Relaxed crystal structures

Mg56TiSi7N48 (F222), relaxed in r2SCAN:
{"group": "F222", "cell": {"a": 10.913, "b": 20.455, "c": 22.881}, "sites": [["Mg", "8e", 0.2533, 0, 0], ["Mg", "8f", 0, 0.2506, 0], ["Mg", "8i", 0.25, 0.0002, 0.25], ["Mg", "8j", 0.5002, 0.25, 0.25], ["Mg", "16k", 0.05, 0.1168, 0.9341], ["Mg", "16k", 0.0514, 0.1145, 0.4342], ["Mg", "16k", 0.0521, 0.1144, 0.3142], ["Mg", "16k", 0.0529, 0.1146, 0.8147], ["Mg", "16k", 0.1081, 0.2282, 0.3743], ["Mg", "16k", 0.1093, 0.2296, 0.8744], ["Mg", "16k", 0.1407, 0.0211, 0.6254], ["Mg", "16k", 0.1425, 0.022, 0.1256], ["Mg", "16k", 0.1969, 0.1357, 0.1866], ["Mg", "16k", 0.1977, 0.1353, 0.6849], ["Mg", "16k", 0.199, 0.1349, 0.5649], ["Mg", "16k", 0.2011, 0.1376, 0.068], ["Ti", "4a", 0, 0, 0], ["Si", "4b", 0, 0, 0.5], ["Si", "4c", 0.25, 0.25, 0.25], ["Si", "4d", 0.25, 0.25, 0.75], ["Si", "8g", 0, 0, 0.25], ["Si", "8h", 0.25, 0.25, 0.5003], ["N", "16k", 0.0652, 0.1718, 0.6252], ["N", "16k", 0.065, 0.1734, 0.1266], ["N", "16k", 0.0964, 0.0523, 0.5394], ["N", "16k", 0.0967, 0.0528, 0.2113], ["N", "16k", 0.0974, 0.0527, 0.7113], ["N", "16k", 0.1056, 0.0573, 0.0407], ["N", "16k", 0.1528, 0.1971, 0.2883], ["N", "16k", 0.1534, 0.1974, 0.789], ["N", "16k", 0.1529, 0.1977, 0.4607], ["N", "16k", 0.1528, 0.1983, 0.9602], ["N", "16k", 0.1835, 0.0779, 0.3734], ["N", "16k", 0.1843, 0.0774, 0.8751]]}

Mg56Si7N48Te (F222), relaxed in r2SCAN:
{"group": "F222", "cell": {"a": 10.963, "b": 20.574, "c": 22.793}, "sites": [["Mg", "8e", 0.2505, 0, 0], ["Mg", "8f", 0, 0.2494, 0], ["Mg", "8i", 0.25, 0.0013, 0.25], ["Mg", "8j", 0.0108, 0.25, 0.25], ["Mg", "16k", 0.0461, 0.1082, 0.8197], ["Mg", "16k", 0.0501, 0.1163, 0.3137], ["Mg", "16k", 0.0527, 0.1152, 0.4349], ["Mg", "16k", 0.0542, 0.114, 0.9379], ["Mg", "16k", 0.1069, 0.2259, 0.8744], ["Mg", "16k", 0.1089, 0.2297, 0.3758], ["Mg", "16k", 0.1394, 0.0192, 0.624], ["Mg", "16k", 0.1437, 0.0217, 0.1237], ["Mg", "16k", 0.1964, 0.1357, 0.5655], ["Mg", "16k", 0.1974, 0.1359, 0.0635], ["Mg", "16k", 0.1984, 0.1356, 0.1836], ["Mg", "16k", 0.1987, 0.131, 0.6859], ["Si", "4a", 0, 0, 0], ["Si", "4b", 0, 0, 0.5], ["Si", "4c", 0.25, 0.25, 0.25], ["Si", "8g", 0, 0, 0.2513], ["Si", "8h", 0.25, 0.25, 0.5003], ["N", "16k", 0.0652, 0.1715, 0.1226], ["N", "16k", 0.0671, 0.1743, 0.6261], ["N", "16k", 0.096, 0.0527, 0.539], ["N", "16k", 0.0967, 0.0502, 0.7088], ["N", "16k", 0.0972, 0.053, 0.0379], ["N", "16k", 0.0976, 0.0513, 0.2105], ["N", "16k", 0.1281, 0.184, 0.7818], ["N", "16k", 0.1524, 0.1977, 0.4615], ["N", "16k", 0.154, 0.1969, 0.9613], ["N", "16k", 0.1561, 0.1981, 0.2905], ["N", "16k", 0.1849, 0.0787, 0.3755], ["N", "16k", 0.1857, 0.0766, 0.877], ["Te", "4d", 0.25, 0.25, 0.75]]}

Mg56SnSi7N48 (F222), relaxed in r2SCAN:
{"group": "F222", "cell": {"a": 10.924, "b": 20.518, "c": 22.931}, "sites": [["Mg", "8e", 0.2562, 0, 0], ["Mg", "8f", 0, 0.2513, 0], ["Mg", "8i", 0.25, 0.0006, 0.25], ["Mg", "8j", 0.5002, 0.25, 0.25], ["Mg", "16k", 0.047, 0.1193, 0.933], ["Mg", "16k", 0.0506, 0.1145, 0.4335], ["Mg", "16k", 0.0517, 0.1143, 0.3137], ["Mg", "16k", 0.0527, 0.1148, 0.8145], ["Mg", "16k", 0.1078, 0.2276, 0.3738], ["Mg", "16k", 0.1098, 0.2308, 0.8739], ["Mg", "16k", 0.1403, 0.0207, 0.6255], ["Mg", "16k", 0.1439, 0.023, 0.1262], ["Mg", "16k", 0.1968, 0.1361, 0.1877], ["Mg", "16k", 0.1983, 0.1349, 0.6847], ["Mg", "16k", 0.2007, 0.1342, 0.5646], ["Mg", "16k", 0.2033, 0.1392, 0.0696], ["Sn", "4a", 0, 0, 0], ["Si", "4b", 0, 0, 0.5], ["Si", "4c", 0.25, 0.25, 0.25], ["Si", "4d", 0.25, 0.25, 0.75], ["Si", "8g", 0, 0, 0.2501], ["Si", "8h", 0.25, 0.25, 0.5009], ["N", "16k", 0.0658, 0.1712, 0.6254], ["N", "16k", 0.0656, 0.1744, 0.1278], ["N", "16k", 0.0956, 0.052, 0.5399], ["N", "16k", 0.0964, 0.0531, 0.2118], ["N", "16k", 0.098, 0.0524, 0.7114], ["N", "16k", 0.1127, 0.0607, 0.0419], ["N", "16k", 0.1525, 0.1969, 0.2878], ["N", "16k", 0.1524, 0.1993, 0.9593], ["N", "16k", 0.153, 0.198, 0.4606], ["N", "16k", 0.1538, 0.1975, 0.7891], ["N", "16k", 0.1824, 0.0769, 0.8756], ["N", "16k", 0.1825, 0.0784, 0.3723]]}

Mg56Si7CN48 (F222), relaxed in r2SCAN:
{"group": "F222", "cell": {"a": 10.889, "b": 20.324, "c": 22.675}, "sites": [["Mg", "8e", 0.25, 0, 0], ["Mg", "8f", 0, 0.2505, 0], ["Mg", "8i", 0.25, 0.5016, 0.25], ["Mg", "8j", 0.504, 0.25, 0.25], ["Mg", "16k", 0.053, 0.1149, 0.9331], ["Mg", "16k", 0.0539, 0.1139, 0.4354], ["Mg", "16k", 0.0553, 0.1137, 0.3152], ["Mg", "16k", 0.0571, 0.1151, 0.8114], ["Mg", "16k", 0.1075, 0.2285, 0.3745], ["Mg", "16k", 0.1114, 0.2298, 0.874], ["Mg", "16k", 0.1416, 0.0204, 0.1257], ["Mg", "16k", 0.1415, 0.0234, 0.626], ["Mg", "16k", 0.1924, 0.1405, 0.6872], ["Mg", "16k", 0.1951, 0.1356, 0.1865], ["Mg", "16k", 0.1962, 0.1355, 0.0659], ["Mg", "16k", 0.197, 0.1359, 0.5654], ["Si", "4a", 0, 0, 0], ["Si", "4b", 0, 0, 0.5], ["Si", "4c", 0.25, 0.25, 0.25], ["Si", "8g", 0, 0, 0.2495], ["Si", "8h", 0.25, 0.25, 0.0001], ["C", "4d", 0.25, 0.25, 0.75], ["N", "16k", 0.0611, 0.1728, 0.1276], ["N", "16k", 0.0623, 0.172, 0.6245], ["N", "16k", 0.0964, 0.0525, 0.0398], ["N", "16k", 0.0959, 0.0547, 0.7126], ["N", "16k", 0.0974, 0.053, 0.5388], ["N", "16k", 0.0978, 0.0525, 0.2114], ["N", "16k", 0.1527, 0.1967, 0.2883], ["N", "16k", 0.1528, 0.1975, 0.9608], ["N", "16k", 0.154, 0.1972, 0.4605], ["N", "16k", 0.1658, 0.2047, 0.7865], ["N", "16k", 0.1862, 0.0763, 0.3748], ["N", "16k", 0.1865, 0.0793, 0.8729]]}

Mg56GeSi7N48 (F222), relaxed in r2SCAN:
{"group": "F222", "cell": {"a": 10.905, "b": 20.44, "c": 22.84}, "sites": [["Mg", "8e", 0.2519, 0, 0], ["Mg", "8f", 0, 0.2504, 0], ["Mg", "8i", 0.25, 0.0002, 0.25], ["Mg", "8j", 0.5001, 0.25, 0.25], ["Mg", "16k", 0.051, 0.116, 0.9345], ["Mg", "16k", 0.0525, 0.1144, 0.3145], ["Mg", "16k", 0.0521, 0.1144, 0.4346], ["Mg", "16k", 0.0528, 0.1146, 0.8148], ["Mg", "16k", 0.1085, 0.2282, 0.3746], ["Mg", "16k", 0.109, 0.2294, 0.8746], ["Mg", "16k", 0.141, 0.0211, 0.6251], ["Mg", "16k", 0.1422, 0.0219, 0.1256], ["Mg", "16k", 0.197, 0.1358, 0.186], ["Mg", "16k", 0.1983, 0.1351, 0.5648], ["Mg", "16k", 0.1975, 0.1353, 0.6849], ["Mg", "16k", 0.1992, 0.1369, 0.0665], ["Ge", "4a", 0, 0, 0], ["Si", "4b", 0, 0, 0.5], ["Si", "4c", 0.25, 0.25, 0.25], ["Si", "4d", 0.25, 0.25, 0.75], ["Si", "8g", 0, 0, 0.2501], ["Si", "8h", 0.25, 0.25, 0.5003], ["N", "16k", 0.0649, 0.172, 0.6251], ["N", "16k", 0.0649, 0.1732, 0.1259], ["N", "16k", 0.0965, 0.0525, 0.5393], ["N", "16k", 0.0967, 0.0529, 0.2114], ["N", "16k", 0.0973, 0.0526, 0.7111], ["N", "16k", 0.1026, 0.0557, 0.0401], ["N", "16k", 0.1529, 0.1972, 0.2885], ["N", "16k", 0.1531, 0.1975, 0.4609], ["N", "16k", 0.1533, 0.1973, 0.789], ["N", "16k", 0.1529, 0.198, 0.9604], ["N", "16k", 0.1844, 0.0773, 0.8752], ["N", "16k", 0.1845, 0.0779, 0.3741]]}
